Relaxed structures from a DFT study of the bcc W(110) / one sheet of graphene / fcc Cu(111) junction

They can include metastable forms and reference structures, such as a clean host or a free molecule. Learned potentials proposed many of the starting structures, and made any amorphous part.

The stack (C18Cu45W35), relaxed in r2SCAN+rVV10 under constraints:
98
Lattice="4.3613 0 0 -2.1806 11.0555 0 0 0 36" pbc="T T F"
W 2.181 0 6.5
W 0 1.579 6.5
W 2.181 3.159 6.5
W 0 4.738 6.5
W 2.181 6.317 6.5
W 0 7.897 6.5
W 2.181 9.476 6.5
W 0 0 8.76
W 2.181 1.579 8.76
W 0 3.159 8.76
W 2.181 4.738 8.76
W 0 6.317 8.76
W 2.181 7.897 8.76
W 0 9.476 8.76
W -0.002 1.57 11.028
W 2.181 3.151 11.014
W 0.002 4.738 11.009
W 2.181 6.325 11.014
W -0.001 7.907 11.028
W 2.178 9.48 11.034
W -0.003 11.052 11.033
W -0.005 3.144 13.247
W 2.177 4.738 13.225
W -0.004 6.331 13.247
W 2.176 1.557 13.294
W 2.176 7.919 13.295
W -0.003 9.489 13.311
W 2.177 11.042 13.31
W -0.032 4.738 15.431
W -0.033 1.617 15.531
W 2.148 3.191 15.46
W 2.15 6.284 15.462
W -0.033 7.859 15.532
W 2.149 0.032 15.554
W 2.151 9.443 15.555
C 0.817 3.482 17.586
C 2.997 4.738 17.582
C 0.817 5.994 17.585
C 0.082 2.224 17.748
C 2.99 2.225 17.661
C 2.262 3.479 17.687
C 0.081 4.738 17.663
C 2.262 5.997 17.687
C -1.371 7.25 17.658
C 0.082 7.251 17.748
C 2.25 0.981 17.914
C 2.25 8.494 17.912
C 0.798 1.006 17.965
C 0.798 8.469 17.963
C -1.384 9.656 18.273
C 0.796 10.876 18.275
C 0.062 9.632 18.451
C -2.119 10.899 18.451
Cu 0.092 9.618 20.65
Cu -2.087 10.922 20.65
Cu 2.271 1.094 20.795
Cu 0.091 2.32 20.78
Cu 2.274 3.527 20.758
Cu 0.094 4.742 20.755
Cu 2.274 5.957 20.759
Cu 0.091 7.166 20.78
Cu 2.27 8.391 20.795
Cu 0.842 1.04 22.795
Cu 3.031 2.277 22.822
Cu 0.856 3.509 22.821
Cu 3.038 4.737 22.819
Cu 0.855 5.965 22.82
Cu -1.331 7.197 22.822
Cu 0.842 8.434 22.797
Cu -1.321 9.666 22.757
Cu 0.86 10.864 22.754
Cu 3.784 1.043 24.865
Cu 1.602 2.273 24.873
Cu -0.578 3.504 24.878
Cu 1.603 4.736 24.877
Cu -0.578 5.967 24.878
Cu 1.601 7.198 24.872
Cu -0.578 8.429 24.867
Cu 1.61 9.652 24.86
Cu -0.57 10.875 24.859
Cu 2.356 1.049 26.936
Cu 0.176 2.277 26.936
Cu 2.356 3.506 26.936
Cu 0.176 4.734 26.936
Cu 2.356 5.963 26.936
Cu 0.176 7.191 26.936
Cu 2.356 8.419 26.936
Cu 0.176 9.648 26.936
Cu -2.005 10.876 26.936
Cu 0.932 1.049 29.009
Cu 3.112 2.277 29.009
Cu 0.932 3.506 29.009
Cu 3.112 4.734 29.009
Cu 0.932 5.963 29.009
Cu -1.249 7.191 29.009
Cu 0.932 8.419 29.009
Cu -1.249 9.648 29.009
Cu 0.932 10.876 29.009

The stack (C18Cu45W35), relaxed in r2SCAN+rVV10 under constraints:
98
Lattice="4.3613 0 0 -2.1806 11.0555 0 0 0 36" pbc="T T F"
W 2.181 0 6.5
W 0 1.579 6.5
W 2.181 3.159 6.5
W 0 4.738 6.5
W 2.181 6.317 6.5
W 0 7.897 6.5
W 2.181 9.476 6.5
W 0 0 8.76
W 2.181 1.579 8.76
W 0 3.159 8.76
W 2.181 4.738 8.76
W 0 6.317 8.76
W 2.181 7.897 8.76
W 0 9.476 8.76
W 0.001 1.572 11.014
W 2.182 3.159 11.009
W 0.001 4.746 11.014
W 2.18 6.327 11.028
W -0.002 7.9 11.034
W 2.178 9.473 11.033
W -0.002 11.046 11.028
W 2.176 1.565 13.247
W -0.004 3.159 13.225
W 2.177 4.752 13.247
W -0.004 6.34 13.295
W 2.178 7.909 13.311
W -0.004 9.463 13.31
W 2.176 11.033 13.294
W 2.149 3.158 15.431
W 2.147 0.038 15.531
W -0.032 1.612 15.46
W -0.031 4.705 15.462
W 2.148 6.279 15.532
W -0.029 7.864 15.555
W 2.149 9.508 15.554
C 2.997 1.902 17.586
C 0.817 3.158 17.582
C 2.997 4.414 17.585
C 0.81 0.646 17.661
C 2.263 0.645 17.748
C 0.081 1.9 17.687
C 2.262 3.158 17.663
C 0.081 4.417 17.687
C 0.81 5.671 17.658
C 2.263 5.672 17.748
C 0.069 6.915 17.913
C 2.25 10.458 17.914
C 2.978 6.89 17.963
C 0.798 10.483 17.965
C 0.796 8.076 18.274
C -1.384 9.296 18.276
C 2.243 8.052 18.451
C 0.062 9.32 18.452
Cu 2.281 8.034 20.647
Cu 0.101 9.339 20.648
Cu 2.281 0.737 20.776
Cu 0.104 1.944 20.755
Cu 2.285 3.159 20.752
Cu 0.104 4.373 20.755
Cu 2.282 5.581 20.775
Cu 0.098 6.807 20.791
Cu -2.082 10.567 20.792
Cu 0.861 0.695 22.824
Cu 3.049 1.927 22.823
Cu 0.87 3.156 22.821
Cu 3.048 4.384 22.822
Cu 0.86 5.616 22.823
Cu -1.332 6.854 22.797
Cu 0.865 8.085 22.757
Cu -1.315 9.281 22.756
Cu 0.849 10.513 22.796
Cu 2.292 0.698 24.879
Cu 0.112 1.927 24.883
Cu 2.291 3.159 24.885
Cu 0.111 4.391 24.883
Cu 2.292 5.62 24.878
Cu 0.106 6.851 24.869
Cu 2.281 8.076 24.864
Cu 0.101 9.297 24.864
Cu -2.075 10.523 24.87
Cu 3.718 0.703 26.94
Cu 1.538 1.931 26.94
Cu 3.718 3.16 26.94
Cu 1.538 4.388 26.94
Cu -0.643 5.616 26.94
Cu 1.538 6.845 26.94
Cu -0.643 8.073 26.94
Cu 1.538 9.302 26.94
Cu -0.643 10.53 26.94
Cu 0.782 0.703 29.013
Cu 2.962 1.931 29.013
Cu 0.782 3.16 29.013
Cu 2.962 4.388 29.013
Cu 0.782 5.616 29.013
Cu 2.962 6.845 29.013
Cu 0.782 8.073 29.013
Cu -1.399 9.302 29.013
Cu 0.782 10.53 29.013

The stack (C18Cu45W35), relaxed in r2SCAN+rVV10 under constraints:
98
Lattice="4.3613 0 0 -2.1806 11.0555 0 0 0 36" pbc="T T F"
W 2.181 0 6.5
W 0 1.579 6.5
W 2.181 3.159 6.5
W 0 4.738 6.5
W 2.181 6.317 6.5
W 0 7.897 6.5
W 2.181 9.476 6.5
W 0 0 8.76
W 2.181 1.579 8.76
W 0 3.159 8.76
W 2.181 4.738 8.76
W 0 6.317 8.76
W 2.181 7.897 8.76
W 0 9.476 8.76
W -0.001 1.572 11.014
W 2.179 3.158 11.009
W -0.001 4.745 11.014
W 2.182 6.327 11.028
W 0.003 7.9 11.033
W 2.183 9.472 11.034
W 0.001 11.046 11.028
W 2.185 1.566 13.247
W 0.004 3.159 13.225
W 2.186 4.753 13.247
W 0.004 6.34 13.294
W 2.184 7.91 13.31
W 0.003 9.464 13.311
W -2.176 11.033 13.295
W 2.213 3.159 15.431
W 2.213 0.038 15.532
W 0.031 1.613 15.462
W 0.032 4.705 15.46
W 2.214 6.28 15.531
W 0.031 7.864 15.554
W 2.21 9.509 15.555
C 1.364 1.903 17.585
C 3.544 3.159 17.582
C 1.364 4.415 17.586
C 2.098 0.646 17.748
C 3.551 0.646 17.658
C -0.081 1.9 17.687
C 2.099 3.159 17.663
C -0.081 4.418 17.687
C -0.81 5.671 17.661
C 2.098 5.672 17.748
C -0.069 6.915 17.914
C 2.112 10.458 17.912
C 1.383 6.89 17.965
C -0.798 10.483 17.963
C -0.796 8.077 18.275
C 1.384 9.297 18.273
C 2.119 8.053 18.451
C -0.062 9.321 18.451
Cu 2.087 8.03 20.65
Cu -0.092 9.334 20.65
Cu 2.09 0.731 20.78
Cu -0.093 1.94 20.759
Cu 2.087 3.154 20.755
Cu -0.093 4.369 20.758
Cu 2.09 5.577 20.78
Cu -0.091 6.803 20.795
Cu 2.091 10.561 20.795
Cu 3.512 0.7 22.822
Cu 1.326 1.932 22.82
Cu 3.504 3.16 22.819
Cu 1.325 4.388 22.821
Cu -0.85 5.62 22.822
Cu 1.339 6.857 22.795
Cu -0.86 8.089 22.754
Cu 1.321 9.286 22.757
Cu -0.841 10.518 22.797
Cu 0.58 0.698 24.872
Cu 2.759 1.93 24.878
Cu 0.578 3.161 24.877
Cu 2.759 4.393 24.878
Cu 0.579 5.624 24.873
Cu 2.758 6.854 24.865
Cu 0.57 8.077 24.859
Cu -1.61 9.3 24.86
Cu 0.578 10.523 24.867
Cu 2.005 0.706 26.936
Cu -0.176 1.934 26.936
Cu 2.005 3.163 26.936
Cu -0.176 4.391 26.936
Cu 2.005 5.619 26.936
Cu -0.176 6.848 26.936
Cu 2.005 8.076 26.936
Cu -0.176 9.305 26.936
Cu 2.005 10.533 26.936
Cu 3.43 0.706 29.009
Cu 1.249 1.934 29.009
Cu 3.43 3.163 29.009
Cu 1.249 4.391 29.009
Cu -0.932 5.619 29.009
Cu 1.249 6.848 29.009
Cu -0.932 8.076 29.009
Cu 1.249 9.305 29.009
Cu -0.932 10.533 29.009

The stack (C18Cu45W35), relaxed in r2SCAN+rVV10 under constraints:
98
Lattice="4.3613 0 0 -2.1806 11.0555 0 0 0 36" pbc="T T F"
W 2.181 0 6.5
W 0 1.579 6.5
W 2.181 3.159 6.5
W 0 4.738 6.5
W 2.181 6.317 6.5
W 0 7.897 6.5
W 2.181 9.476 6.5
W 0 0 8.76
W 2.181 1.579 8.76
W 0 3.159 8.76
W 2.181 4.738 8.76
W 0 6.317 8.76
W 2.181 7.897 8.76
W 0 9.476 8.76
W 2.178 0.004 11.034
W -0.003 1.576 11.033
W 2.179 3.149 11.028
W 0.001 4.731 11.014
W 2.182 6.318 11.009
W 0.001 7.905 11.014
W 2.18 9.486 11.028
W 2.176 4.724 13.247
W -0.004 6.318 13.226
W 2.177 7.911 13.247
W -0.003 0.012 13.31
W 2.177 1.566 13.31
W -0.004 3.136 13.294
W -0.004 9.498 13.295
W 2.149 6.317 15.431
W 2.147 3.196 15.531
W -0.032 4.77 15.46
W -0.031 7.864 15.462
W 2.148 9.438 15.532
W -0.032 1.612 15.553
W -0.03 11.023 15.554
C 2.998 5.06 17.587
C 0.817 6.316 17.582
C -1.363 7.572 17.586
C 0.81 3.804 17.663
C 2.263 3.803 17.749
C 0.081 5.058 17.687
C 2.262 6.316 17.664
C 0.081 7.575 17.688
C 0.81 8.829 17.661
C 2.263 8.83 17.749
C 0.069 2.56 17.917
C 0.069 10.072 17.916
C 2.979 2.585 17.967
C -1.382 10.048 17.966
C 2.977 0.178 18.276
C 0.797 1.399 18.278
C 0.063 0.155 18.453
C 2.243 1.422 18.453
Cu 0.088 0.131 20.646
Cu 2.27 1.436 20.647
Cu 2.282 6.311 20.748
Cu 0.1 2.662 20.791
Cu 2.288 3.888 20.777
Cu 0.105 5.096 20.755
Cu 0.104 7.526 20.753
Cu 2.287 8.734 20.775
Cu 0.098 9.959 20.789
Cu 1.509 0.189 22.744
Cu 3.69 1.388 22.746
Cu 1.53 2.621 22.796
Cu -0.655 3.857 22.82
Cu 1.52 5.088 22.815
Cu -0.664 6.316 22.813
Cu 1.519 7.544 22.815
Cu -0.656 8.775 22.818
Cu 1.53 10.011 22.792
Cu 2.941 0.179 24.851
Cu 0.761 1.401 24.852
Cu 2.951 2.624 24.862
Cu 0.772 3.855 24.87
Cu 2.95 5.086 24.874
Cu 0.769 6.318 24.872
Cu -1.411 7.549 24.873
Cu 0.771 8.78 24.869
Cu -1.411 10.011 24.86
Cu 0.017 0.177 26.931
Cu 2.197 1.406 26.931
Cu 0.017 2.634 26.931
Cu 2.197 3.862 26.931
Cu 0.017 5.091 26.931
Cu 2.197 6.319 26.931
Cu 0.017 7.548 26.931
Cu 2.197 8.776 26.931
Cu 0.017 10.004 26.931
Cu 1.441 0.177 29.004
Cu 3.622 1.406 29.004
Cu 1.441 2.634 29.004
Cu -0.739 3.862 29.004
Cu 1.441 5.091 29.004
Cu -0.739 6.319 29.004
Cu 1.441 7.548 29.004
Cu -0.739 8.776 29.004
Cu 1.441 10.004 29.004

The stack (C18Cu45W35), relaxed in r2SCAN+rVV10 under constraints:
98
Lattice="4.3613 0 0 -2.1806 11.0555 0 0 0 36" pbc="T T F"
W 2.181 0 6.5
W 0 1.579 6.5
W 2.181 3.159 6.5
W 0 4.738 6.5
W 2.181 6.317 6.5
W 0 7.897 6.5
W 2.181 9.476 6.5
W 0 0 8.76
W 2.181 1.579 8.76
W 0 3.159 8.76
W 2.181 4.738 8.76
W 0 6.317 8.76
W 2.181 7.897 8.76
W 0 9.476 8.76
W 2.18 0.01 11.028
W -0.002 1.583 11.034
W 2.178 3.155 11.033
W -0.002 4.729 11.028
W 2.181 6.31 11.014
W 0.002 7.897 11.009
W 2.181 9.484 11.014
W -0.005 6.303 13.247
W 2.177 7.897 13.226
W -0.004 9.49 13.247
W -0.004 0.022 13.295
W 2.178 1.592 13.31
W -0.004 3.146 13.31
W 2.176 4.715 13.294
W -0.032 7.896 15.431
W -0.033 4.776 15.531
W 2.148 6.35 15.46
W 2.15 9.443 15.462
W -0.033 11.017 15.532
W -0.03 1.547 15.554
W 2.149 3.191 15.553
C 0.817 6.639 17.586
C -1.364 7.895 17.582
C 0.817 9.152 17.585
C 0.082 5.382 17.749
C 2.99 5.383 17.663
C 2.262 6.637 17.687
C 0.081 7.895 17.664
C 2.262 9.154 17.688
C -1.371 10.408 17.661
C 0.082 10.409 17.749
C 0.069 0.596 17.916
C 2.25 4.14 17.917
C 2.979 0.571 17.966
C 0.798 4.165 17.967
C 0.796 1.757 18.276
C 2.977 2.978 18.277
C 2.243 1.734 18.452
C 0.062 3.001 18.452
Cu 2.276 1.708 20.643
Cu 0.096 3.013 20.643
Cu 2.291 6.674 20.749
Cu 0.107 7.888 20.743
Cu 2.291 9.103 20.749
Cu 0.106 0.48 20.785
Cu 2.287 4.241 20.785
Cu 0.114 5.466 20.771
Cu 0.114 10.311 20.77
Cu 3.697 1.766 22.745
Cu 1.516 2.963 22.745
Cu 1.536 0.532 22.793
Cu -0.645 4.197 22.794
Cu 1.529 5.433 22.818
Cu -0.658 6.664 22.814
Cu 1.52 7.892 22.813
Cu -0.659 9.12 22.815
Cu 1.528 10.351 22.819
Cu 0.1 0.525 24.863
Cu 2.286 1.749 24.856
Cu 0.106 2.97 24.856
Cu 2.281 4.195 24.863
Cu 0.097 5.426 24.873
Cu 2.279 6.655 24.876
Cu 0.098 7.887 24.877
Cu 2.278 9.12 24.877
Cu 0.097 10.349 24.873
Cu 3.031 0.517 26.934
Cu 0.85 1.745 26.934
Cu 3.031 2.973 26.934
Cu 0.85 4.202 26.934
Cu 3.031 5.43 26.934
Cu 0.85 6.659 26.934
Cu -1.33 7.887 26.934
Cu 0.85 9.115 26.934
Cu -1.33 10.344 26.934
Cu 1.606 0.517 29.006
Cu 3.787 1.745 29.006
Cu 1.606 2.973 29.006
Cu -0.574 4.202 29.006
Cu 1.606 5.43 29.006
Cu -0.574 6.659 29.006
Cu 1.606 7.887 29.006
Cu -0.574 9.115 29.006
Cu 1.606 10.344 29.006

The stack (C18Cu45W35), relaxed in r2SCAN+rVV10 under constraints:
98
Lattice="4.3613 0 0 -2.1806 11.0555 0 0 0 36" pbc="T T F"
W 2.181 0 6.5
W 0 1.579 6.5
W 2.181 3.159 6.5
W 0 4.738 6.5
W 2.181 6.317 6.5
W 0 7.897 6.5
W 2.181 9.476 6.5
W 0 0 8.76
W 2.181 1.579 8.76
W 0 3.159 8.76
W 2.181 4.738 8.76
W 0 6.317 8.76
W 2.181 7.897 8.76
W 0 9.476 8.76
W -0.002 1.579 11.009
W 2.18 3.166 11.014
W 0.001 4.748 11.028
W 2.183 6.321 11.033
W 0.002 7.893 11.034
W 2.181 9.466 11.028
W -0.001 11.048 11.014
W 2.184 1.579 13.225
W 0.005 3.173 13.247
W -2.177 11.042 13.247
W 2.185 4.761 13.294
W 0.003 6.33 13.311
W 2.183 7.884 13.311
W 0.004 9.454 13.295
W 0.032 1.58 15.431
W 2.212 0.033 15.462
W 2.213 3.126 15.46
W 0.033 4.7 15.531
W 2.213 9.514 15.532
W 2.212 6.285 15.555
W 0.029 7.93 15.555
C 3.545 0.324 17.585
C 1.364 1.58 17.582
C 3.545 2.836 17.586
C 2.1 0.321 17.687
C -0.081 1.58 17.663
C 2.1 2.838 17.687
C -0.082 4.093 17.748
C 1.371 4.092 17.661
C -0.81 10.122 17.658
C 2.098 10.122 17.748
C 2.112 5.336 17.913
C -0.069 8.879 17.911
C -0.798 5.311 17.964
C 1.383 8.904 17.963
C 1.384 6.497 18.274
C -0.796 7.717 18.272
C 2.119 7.741 18.45
C -0.062 6.474 18.451
Cu -0.09 6.451 20.649
Cu 2.091 7.755 20.649
Cu 2.091 0.36 20.759
Cu -0.091 1.575 20.755
Cu 2.091 2.79 20.758
Cu -0.087 3.998 20.78
Cu 2.093 5.223 20.795
Cu -0.086 8.981 20.795
Cu 2.093 10.207 20.781
Cu 3.51 0.352 22.821
Cu 1.327 1.58 22.819
Cu 3.509 2.808 22.821
Cu 1.334 4.04 22.822
Cu -0.839 5.277 22.795
Cu 1.324 6.509 22.754
Cu -0.857 7.707 22.756
Cu 1.342 8.939 22.798
Cu -0.846 10.176 22.822
Cu 0.581 0.35 24.878
Cu 2.762 1.582 24.878
Cu 0.581 2.813 24.878
Cu 2.763 4.045 24.873
Cu 0.58 5.275 24.866
Cu 2.754 6.498 24.859
Cu 0.573 7.721 24.859
Cu -1.599 8.944 24.867
Cu 0.583 10.175 24.873
Cu 2.008 0.355 26.936
Cu -0.172 1.583 26.936
Cu 2.008 2.812 26.936
Cu -0.172 4.04 26.936
Cu 2.008 5.268 26.936
Cu -0.172 6.497 26.936
Cu 2.008 7.725 26.936
Cu -0.172 8.954 26.936
Cu 2.008 10.182 26.936
Cu 3.433 0.355 29.009
Cu 1.252 1.583 29.009
Cu 3.433 2.812 29.009
Cu 1.252 4.04 29.009
Cu -0.928 5.268 29.009
Cu 1.252 6.497 29.009
Cu -0.928 7.725 29.009
Cu 1.252 8.954 29.009
Cu -0.928 10.182 29.009

The stack (C18Cu44W35), relaxed in r2SCAN+rVV10 under constraints:
97
Lattice="4.3613 0 0 -2.1806 11.0555 0 0 0 36" pbc="T T F"
W 2.181 0 6.5
W 0 1.579 6.5
W 2.181 3.159 6.5
W 0 4.738 6.5
W 2.181 6.317 6.5
W 0 7.897 6.5
W 2.181 9.476 6.5
W 0 0 8.76
W 2.181 1.579 8.76
W 0 3.159 8.76
W 2.181 4.738 8.76
W 0 6.317 8.76
W 2.181 7.897 8.76
W 0 9.476 8.76
W 2.179 0.011 11.028
W -0.003 1.584 11.033
W 2.178 3.156 11.034
W -0.002 4.728 11.03
W 2.181 6.309 11.015
W 0.002 7.896 11.009
W 2.181 9.484 11.013
W -0.005 6.301 13.249
W 2.176 7.895 13.224
W -0.005 9.489 13.243
W 4.356 0.022 13.292
W 2.177 1.593 13.31
W -0.003 3.147 13.313
W 2.177 4.715 13.298
W -0.033 7.898 15.428
W -0.033 4.777 15.535
W 2.148 6.35 15.464
W 2.148 9.444 15.457
W -0.034 11.019 15.526
W -0.03 1.546 15.553
W 2.151 3.192 15.562
C 0.812 6.653 17.578
C -1.368 7.91 17.573
C 0.813 9.166 17.571
C -1.374 10.424 17.635
C 2.986 5.397 17.673
C 2.257 6.651 17.694
C 0.077 7.91 17.66
C 2.258 9.169 17.682
C 0.079 10.422 17.737
C 0.078 5.397 17.763
C 0.067 0.615 17.889
C 2.975 0.588 17.936
C 2.245 4.153 17.926
C 0.797 4.183 17.996
C 0.793 1.773 18.266
C 2.972 2.993 18.271
C 2.24 1.748 18.446
C 0.056 3.017 18.47
Cu 2.259 1.579 20.577
Cu 0.075 2.882 20.584
Cu 0.111 5.305 20.645
Cu 2.284 6.496 20.634
Cu 0.097 7.729 20.627
Cu 2.273 8.952 20.637
Cu 0.079 0.343 20.693
Cu 0.086 10.164 20.67
Cu 0.851 1.618 22.647
Cu 3.04 2.827 22.61
Cu 0.881 4.039 22.607
Cu 3.041 5.243 22.63
Cu 3.009 0.386 22.682
Cu 0.862 6.486 22.666
Cu -1.327 7.716 22.681
Cu 0.846 8.958 22.693
Cu -1.343 10.189 22.698
Cu 1.597 0.364 24.736
Cu 3.788 1.591 24.734
Cu 1.617 2.818 24.716
Cu -0.564 4.037 24.712
Cu 1.615 5.264 24.716
Cu -0.571 6.491 24.73
Cu 1.602 7.723 24.735
Cu -0.583 8.954 24.74
Cu 1.595 10.191 24.739
Cu 0.177 0.359 26.794
Cu 2.358 1.587 26.794
Cu 0.177 2.815 26.794
Cu 2.358 4.044 26.794
Cu 0.177 5.272 26.794
Cu 2.358 6.501 26.794
Cu 0.177 7.729 26.794
Cu 2.358 8.957 26.794
Cu 0.177 10.186 26.794
Cu 3.114 0.359 28.867
Cu 0.933 1.587 28.867
Cu 3.114 2.815 28.867
Cu 0.933 4.044 28.867
Cu 3.114 5.272 28.867
Cu 0.933 6.501 28.867
Cu -1.247 7.729 28.867
Cu 0.933 8.957 28.867
Cu -1.247 10.186 28.867

The stack (C18Cu45W34), relaxed in r2SCAN+rVV10 under constraints:
97
Lattice="4.3613 0 0 -2.1806 11.0555 0 0 0 36" pbc="T T F"
W 2.181 0 6.5
W 0 1.579 6.5
W 2.181 3.159 6.5
W 0 4.738 6.5
W 2.181 6.317 6.5
W 0 7.897 6.5
W 2.181 9.476 6.5
W 0 0 8.76
W 2.181 1.579 8.76
W 0 3.159 8.76
W 2.181 4.738 8.76
W 0 6.317 8.76
W 2.181 7.897 8.76
W 0 9.476 8.76
W 0 1.568 11.03
W 2.179 3.139 11.018
W -0.001 4.732 10.999
W 2.18 6.324 10.999
W -0.001 7.916 11.018
W 2.181 9.488 11.03
W 2.178 0 11.062
W 2.173 4.726 13.216
W -0.006 6.328 13.216
W 2.182 1.567 13.317
W -0.005 3.141 13.251
W 2.175 7.913 13.251
W 0.001 9.487 13.317
W 4.355 -0.001 13.366
W 2.154 3.187 15.443
W -0.033 4.775 15.406
W 2.149 6.28 15.407
W -0.027 7.867 15.444
W -0.029 1.661 15.55
W 2.149 9.394 15.552
C 0.81 3.668 17.639
C 2.993 4.902 17.576
C 0.812 6.148 17.578
C -1.372 7.382 17.64
C 2.977 2.424 17.675
C 2.252 3.662 17.693
C 0.075 4.903 17.657
C 2.256 6.147 17.658
C 0.071 7.388 17.694
C 0.796 8.627 17.674
C -2.131 11.053 17.68
C 0.798 1.214 17.792
C 0.068 2.428 17.751
C 2.248 8.622 17.753
C -1.383 9.836 17.79
C 2.237 1.202 17.855
C 0.056 9.848 17.853
C 0.772 11.053 17.854
Cu 2.331 1.218 20.761
Cu 0.15 2.449 20.785
Cu 2.328 3.679 20.776
Cu 0.146 4.903 20.775
Cu 2.327 6.131 20.775
Cu 0.147 7.355 20.774
Cu 2.33 8.585 20.784
Cu 0.151 9.815 20.761
Cu -2.028 11.044 20.816
Cu 0.909 1.214 22.843
Cu 3.085 2.438 22.834
Cu 0.907 3.671 22.841
Cu 3.088 4.896 22.841
Cu 0.907 6.125 22.84
Cu -1.274 7.35 22.84
Cu 0.905 8.583 22.834
Cu -1.272 9.807 22.843
Cu 0.901 11.038 22.84
Cu 2.332 1.214 24.911
Cu 0.151 2.443 24.908
Cu 2.332 3.67 24.909
Cu 0.151 4.899 24.911
Cu 2.332 6.127 24.911
Cu 0.151 7.356 24.908
Cu 2.331 8.584 24.908
Cu 0.152 9.812 24.91
Cu -2.029 11.041 24.91
Cu 3.762 1.215 26.974
Cu 1.581 2.444 26.974
Cu -0.6 3.672 26.974
Cu 1.581 4.9 26.974
Cu -0.6 6.129 26.974
Cu 1.581 7.357 26.974
Cu -0.6 8.586 26.974
Cu 1.581 9.814 26.974
Cu -0.6 11.042 26.974
Cu 0.825 1.215 29.047
Cu 3.006 2.444 29.047
Cu 0.825 3.672 29.047
Cu 3.006 4.9 29.047
Cu 0.825 6.129 29.047
Cu -1.356 7.357 29.047
Cu 0.825 8.586 29.047
Cu -1.356 9.814 29.047
Cu 0.825 11.042 29.047

The stack (C18Cu43W35), relaxed in r2SCAN+rVV10 under constraints:
96
Lattice="4.3613 0 0 -2.1806 11.0555 0 0 0 36" pbc="T T F"
W 2.181 0 6.5
W 0 1.579 6.5
W 2.181 3.159 6.5
W 0 4.738 6.5
W 2.181 6.317 6.5
W 0 7.897 6.5
W 2.181 9.476 6.5
W 0 0 8.76
W 2.181 1.579 8.76
W 0 3.159 8.76
W 2.181 4.738 8.76
W 0 6.317 8.76
W 2.181 7.897 8.76
W 0 9.476 8.76
W 0.001 1.572 11.016
W 2.182 3.158 11.009
W 0.001 4.745 11.013
W 2.179 6.328 11.027
W -0.003 7.902 11.033
W 2.178 9.474 11.033
W -0.002 11.047 11.031
W -0.004 3.156 13.227
W 2.176 4.749 13.243
W 2.176 1.564 13.253
W -0.005 6.339 13.289
W 2.177 7.912 13.308
W -0.003 9.465 13.31
W 2.177 11.034 13.301
W 2.147 3.161 15.431
W 2.149 0.041 15.54
W -0.033 1.614 15.471
W -0.032 4.707 15.455
W 2.146 6.282 15.521
W -0.032 7.864 15.546
W 2.151 9.51 15.554
C 2.993 1.926 17.592
C 0.813 3.184 17.569
C 2.995 4.439 17.565
C 0.809 5.699 17.621
C 0.809 0.673 17.693
C 0.079 1.926 17.715
C 2.259 3.183 17.668
C 0.079 4.443 17.682
C 2.262 5.696 17.731
C 2.261 0.668 17.759
C 0.07 6.946 17.876
C 2.978 6.921 17.912
C 2.246 10.487 17.947
C 0.797 10.516 18.01
C 0.796 8.104 18.253
C -1.387 9.326 18.284
C 2.242 8.078 18.428
C 0.059 9.348 18.47
Cu 0.064 1.77 20.549
Cu 2.234 7.938 20.541
Cu 2.246 2.972 20.561
Cu 0.066 4.22 20.553
Cu 2.244 5.441 20.593
Cu 0.059 6.688 20.622
Cu 0.036 9.284 20.554
Cu 0.891 0.512 22.468
Cu 3.033 1.736 22.544
Cu 0.889 10.393 22.518
Cu 0.836 2.964 22.575
Cu 3.003 4.218 22.604
Cu 0.811 5.46 22.613
Cu 2.985 6.711 22.606
Cu 0.826 7.963 22.578
Cu -1.337 9.164 22.559
Cu 3.797 0.54 24.613
Cu 1.606 1.761 24.625
Cu -0.588 2.993 24.641
Cu 1.579 4.22 24.643
Cu 1.577 6.692 24.648
Cu 1.603 9.148 24.642
Cu -0.569 10.373 24.615
Cu -0.605 5.458 24.65
Cu -0.59 7.916 24.653
Cu 2.346 0.547 26.701
Cu 0.165 1.775 26.701
Cu 2.346 3.004 26.701
Cu 0.165 4.232 26.701
Cu 2.346 5.46 26.701
Cu 0.165 6.689 26.701
Cu 2.346 7.917 26.701
Cu 0.165 9.146 26.701
Cu -2.015 10.374 26.701
Cu 0.921 0.547 28.774
Cu 3.102 1.775 28.774
Cu 0.921 3.004 28.774
Cu 3.102 4.232 28.774
Cu 0.921 5.46 28.774
Cu -1.259 6.689 28.774
Cu 0.921 7.917 28.774
Cu -1.259 9.146 28.774
Cu 0.921 10.374 28.774

One of the parted halves (W35), relaxed in r2SCAN+rVV10 with the first 14 atoms held:
35
Lattice="4.3613 0 0 -2.1806 11.0555 0 0 0 36" pbc="T T F"
W 2.181 0 6.5
W 0 1.579 6.5
W 2.181 3.159 6.5
W 0 4.738 6.5
W 2.181 6.317 6.5
W 0 7.897 6.5
W 2.181 9.476 6.5
W 0 0 8.76
W 2.181 1.579 8.76
W 0 3.159 8.76
W 2.181 4.738 8.76
W 0 6.317 8.76
W 2.181 7.897 8.76
W 0 9.476 8.76
W 2.18 0.001 11.021
W 0 1.58 11.021
W 2.18 3.159 11.021
W 0 4.739 11.021
W 2.18 6.318 11.021
W 0 7.897 11.021
W 2.18 9.477 11.021
W -0.001 0.001 13.283
W 2.18 1.58 13.283
W 0 3.16 13.283
W 2.18 4.739 13.283
W -0.001 6.318 13.283
W 2.18 7.898 13.283
W -0.001 9.477 13.283
W 2.18 0.002 15.477
W 0 1.58 15.476
W 2.18 3.16 15.477
W -0.001 4.739 15.477
W 2.18 6.319 15.477
W -0.001 7.899 15.477
W 2.18 9.478 15.477
